Relaxed structures: P-3m1 AgScSe2(10-10) on P63/mmc GaSe(0001)

1 cell of AgScSe2(10-10) on 2 of GaSe(0001), with [1-210] along [11-20]; the film is strained by −1.3% and −3.3% in the plane and +2.3% along its normal. The learned potential PET-MAD placed the film on the substrate, for up to three pairs of terminations. DFT then relaxed up to 6 Å on each side of the interface, with the rest of the substrate held and the rest of the film rigid, and the same atoms of each slab alone.

The interface (7 Ag, 12 Ga, 7 Sc and 26 Se atoms), relaxed in r2SCAN+rVV10:
52
Lattice="3.7575 0 0 0 6.5082 0 0 0 60.48" pbc="T T F"
Se 3.757 2.173 6.859
Se 1.878 5.427 6.859
Ga 1.877 1.087 8.022
Ga 3.755 4.341 8.022
Ga 1.88 1.084 10.463
Ga 0.001 4.339 10.463
Se 0 2.169 11.624
Se 1.879 5.423 11.624
Se 1.879 1.085 14.884
Se 0 4.339 14.884
Ga 0 2.169 16.043
Ga 1.879 5.423 16.043
Ga 0 2.169 18.476
Ga 1.879 5.423 18.476
Se 1.879 1.085 19.636
Se 0 4.339 19.636
Se 0 2.169 22.896
Se 1.879 5.423 22.896
Ga 1.879 1.085 24.046
Ga 0 4.341 24.061
Ga 1.877 1.092 26.468
Ga 3.756 4.339 26.504
Se 3.755 2.155 27.632
Se 1.877 5.443 27.651
Se 1.877 3.156 30.694
Ag 3.756 1.449 31.79
Sc 3.756 4.481 31.931
Se 1.877 6.222 32.864
Se 3.755 3.191 34.198
Ag 1.876 1.426 35.153
Sc 1.877 4.78 35.264
Se 3.755 6.316 36.411
Se 1.878 3.296 37.512
Ag 0 1.553 38.681
Sc 3.756 4.806 38.681
Se 1.876 6.316 39.852
Se 3.757 3.296 40.953
Ag 1.879 1.553 42.122
Sc 1.877 4.806 42.123
Se 3.755 6.316 43.294
Se 1.878 3.296 44.395
Ag 0 1.553 45.564
Sc 3.756 4.806 45.564
Se 1.876 6.316 46.735
Se 3.757 3.296 47.837
Ag 1.877 1.645 49.02
Sc 1.877 4.812 48.999
Se 3.756 6.403 50.055
Se 1.878 3.404 51.387
Sc 3.755 5.133 52.346
Ag 0.002 1.592 52.351
Se 1.878 6.446 53.62

The strained slab of P-3m1 AgScSe2(10-10) alone (7 Ag, 7 Sc and 14 Se atoms), relaxed in r2SCAN+rVV10:
28
Lattice="3.7575 0 0 0 6.5082 0 0 0 36" pbc="T T F"
Se 1.877 3.172 6.538
Ag 0 1.476 7.7
Sc 3.756 4.482 7.797
Se 1.878 6.219 8.74
Se 3.756 3.193 10.07
Ag 1.877 1.43 11.04
Sc 1.877 4.78 11.137
Se 3.756 6.312 12.286
Se 1.879 3.292 13.387
Ag 0.001 1.549 14.556
Sc 3.757 4.802 14.556
Se 1.877 6.312 15.727
Se 0 3.292 16.828
Ag 1.879 1.549 17.997
Sc 1.878 4.802 17.998
Se 3.756 6.312 19.169
Se 1.879 3.292 20.27
Ag 0.001 1.549 21.439
Sc 3.757 4.802 21.439
Se 1.877 6.312 22.61
Se 0 3.292 23.712
Ag 1.878 1.641 24.895
Sc 1.878 4.808 24.874
Se 3.757 6.399 25.93
Se 1.879 3.4 27.262
Ag 0.003 1.588 28.226
Sc 3.756 5.129 28.221
Se 1.879 6.442 29.495
